Relaxed crystal structures

CrCoRuSi (F-43m), relaxed in r2SCAN:
{"group": "F-43m", "cell": {"a": 5.759}, "sites": [["Cr", "4a", 0, 0, 0], ["Si", "4b", 0.5, 0.5, 0.5], ["Ru", "4c", 0.25, 0.25, 0.25], ["Co", "4d", 0.75, 0.75, 0.75]]}

LaCr2Si2 (I4/mmm), relaxed in r2SCAN:
{"group": "I4/mmm", "cell": {"a": 4.168, "c": 10.772}, "sites": [["La", "2a", 0, 0, 0], ["Cr", "4d", 0, 0.5, 0.25], ["Si", "4e", 0, 0, 0.3849]]}

SmCr2Si2 (I4/mmm), relaxed in r2SCAN:
{"group": "I4/mmm", "cell": {"a": 4.039, "c": 10.737}, "sites": [["Sm", "2a", 0, 0, 0], ["Cr", "4d", 0, 0.5, 0.25], ["Si", "4e", 0, 0, 0.3875]]}

SmCr2Si2 (I4/mmm), relaxed in PBEsol:
{"group": "I4/mmm", "cell": {"a": 3.91, "c": 10.607}, "sites": [["Sm", "2a", 0, 0, 0], ["Cr", "4d", 0, 0.5, 0.25], ["Si", "4e", 0, 0, 0.3834]]}

PrYCr4Si4 (P4/mmm), relaxed in r2SCAN:
{"group": "P4/mmm", "cell": {"a": 4.048, "c": 10.744}, "sites": [["Y", "1a", 0, 0, 0], ["Pr", "1d", 0.5, 0.5, 0.5], ["Cr", "4i", 0, 0.5, 0.2471], ["Si", "2g", 0, 0, 0.3851], ["Si", "2h", 0.5, 0.5, 0.1109]]}

SmCr2Si2 (P4/nmm), relaxed in r2SCAN:
{"group": "P4/nmm", "origin": 2, "cell": {"a": 4.191, "c": 10.383}, "sites": [["Sm", "2c", 0.25, 0.25, 0.7426], ["Cr", "2a", 0.75, 0.25, 0], ["Cr", "2c", 0.25, 0.25, 0.3801], ["Si", "2b", 0.75, 0.25, 0.5], ["Si", "2c", 0.25, 0.25, 0.1426]]}

SmCr2Si2 (P4/mmm), relaxed in r2SCAN:
{"group": "P4/mmm", "cell": {"a": 4.029, "c": 5.423}, "sites": [["Sm", "1a", 0, 0, 0], ["Cr", "2e", 0, 0.5, 0.5], ["Si", "2h", 0.5, 0.5, 0.2202]]}
